Computed properties of W4MnGaSe8 (F-43m)

This crystal was built from Cr4MnGaSe8 (F-43m; itself a constructed crystal) by replacing Cr by W.

How was it computed?
We optimised the atoms and lattice with plane-wave r2SCAN in VASP, keeping the symmetry. For comparison we relaxed it with PBEsol (Quantum ESPRESSO) and the machine-learned potential MACE-MPA-0.

Computing times, on virtual CPUs of a shared Intel Xeon server
Method | k-points | One run
r2SCAN (VASP) | 5×5×5 | not given
r2SCAN (GPAW) | 5×5×5 | 9.5 min on 8 CPUs
PBEsol (Quantum ESPRESSO) | 5×5×5 | not given
r2SCAN+rVV10 (VASP) | 5×5×5 | not given
OFR2 (VASP) | 5×5×5 | not given
HSE06 (VASP) | 3×3×3 | not given
MACE-MPA-0 | n/a | under 1 s on 1 CPU
PBEsol+DMFT (w2dynamics) | 6×6×6 | not given
One run is the wall time to compute the 14-atom cell from scratch, at fixed geometry with those k-points, plus any analysis of its bands, orbitals and charges, which differs between methods. DMFT's k-points and times are for primitive cells, which can have fewer atoms, and one run covers its bands and all the iterations of its loop.

r2SCAN tends to overstate a metal's moments. The formation energy's elemental references include antiferromagnetic fcc Mn. The spins were started antiparallel, and another order may lie lower.

Where are the atoms?
The crystal is cubic (F-43m). Its primitive cell in POSCAR format:
W4MnGaSe8
1.0
0 5.2887 5.2887
5.2887 0 5.2887
5.2887 5.2887 0
W Mn Ga Se
4 1 1 8
Direct
0.3517 0.9449 0.3517
0.3517 0.3517 0.9449
0.3517 0.3517 0.3517
0.9449 0.3517 0.3517
0 0 0
0.75 0.75 0.75
0.6116 0.1651 0.6116
0.6116 0.6116 0.1651
0.6116 0.6116 0.6116
0.1651 0.6116 0.6116
0.1241 0.6278 0.1241
0.1241 0.1241 0.6278
0.1241 0.1241 0.1241
0.6278 0.1241 0.1241

What does the calculation predict?
Property | Method and value
Formation energy (eV/atom) | r2SCAN gives −0.280, PBEsol gives −0.199, MACE-MPA-0 gives −0.215
Spin moment per atom (μB) | r2SCAN gives 0.30, PBEsol gives 0.29
Volume per atom (Å³) | r2SCAN gives 21.13, PBEsol gives 20.25, MACE-MPA-0 gives 21.06
Bulk modulus (GPa) | MACE-MPA-0 gives 99

It has no band gap in r2SCAN, and the states at the Fermi level are mainly W d and Mn d. Dynamical mean-field theory (PBEsol+DMFT in w2dynamics; U = 6 eV and J = 0.76 eV on Mn d; a static U of 3 eV on Se p) describes the paramagnet at 600 K. Such results depend on U and J, and some true Mott insulators stay metals. The paramagnet is a bad metal, in which d electrons of Mn scatter too strongly to form quasiparticles, so it has no mass enhancement. It has unscreened d moments of up to 3.5 μB.

What is known of its stability?
At 0 K, MACE-MPA-0 finds no imaginary vibration at the zone centre.